Relaxed structures: F-43m ZnSe(110) on P42/mnm GeO2(110)

3 cells of ZnSe(110) on 4 of GeO2(110), with [001] along [001]; the film is strained by +3.9% and +1.9% in the plane and −1.6% along its normal. The learned potential PET-MAD placed the film on the substrate, for up to three pairs of terminations. DFT then relaxed up to 6 Å on each side of the interface, with the rest of the substrate held and the rest of the film rigid, and the same atoms of each slab alone.

The strained slab of F-43m ZnSe(110) alone (30 Se and 30 Zn atoms), relaxed in r2SCAN+rVV10:
60
Lattice="5.7505 0 0 0 12.4438 0 0 0 32" pbc="T T F"
Se 1.605 3.126 7.059
Se 1.603 7.273 7.059
Se 1.604 11.422 7.061
Zn 0.527 1.053 7.655
Zn 0.526 5.199 7.654
Zn 0.526 9.347 7.656
Se 4.375 1.05 9.135
Zn 2.984 3.125 9.067
Se 4.374 5.196 9.134
Zn 2.983 7.27 9.067
Se 4.372 9.343 9.136
Zn 2.984 11.42 9.067
Zn 0.118 1.046 11.111
Se 1.518 3.119 11.08
Zn 0.117 5.193 11.111
Se 1.517 7.266 11.081
Zn 0.117 9.342 11.11
Se 1.517 11.415 11.08
Se 4.376 1.039 13.053
Zn 2.982 3.113 13.054
Se 4.376 5.187 13.053
Zn 2.982 7.261 13.054
Se 4.376 9.335 13.053
Zn 2.982 11.409 13.054
Zn 0.106 1.039 15.018
Se 1.501 3.113 15.017
Zn 0.106 5.187 15.018
Se 1.501 7.261 15.017
Zn 0.106 9.335 15.018
Se 1.501 11.409 15.017
Se 4.376 1.039 16.982
Zn 2.982 3.113 16.982
Se 4.376 5.187 16.982
Zn 2.982 7.261 16.982
Se 4.376 9.335 16.982
Zn 2.982 11.409 16.982
Zn 0.106 1.039 18.946
Se 1.501 3.113 18.946
Zn 0.106 5.187 18.946
Se 1.501 7.261 18.946
Zn 0.106 9.335 18.946
Se 1.501 11.409 18.946
Se 4.39 1.045 20.92
Zn 2.99 3.12 20.889
Se 4.39 5.193 20.92
Zn 2.99 7.268 20.889
Se 4.39 9.341 20.92
Zn 2.99 11.416 20.889
Zn 0.107 1.05 22.933
Se 1.498 3.123 22.868
Zn 0.107 5.198 22.933
Se 1.498 7.271 22.868
Zn 0.107 9.346 22.933
Se 1.498 11.418 22.868
Zn 3.401 3.125 24.347
Zn 3.401 7.273 24.347
Zn 3.401 11.421 24.347
Se 4.48 1.05 24.941
Se 4.48 5.198 24.941
Se 4.48 9.346 24.941
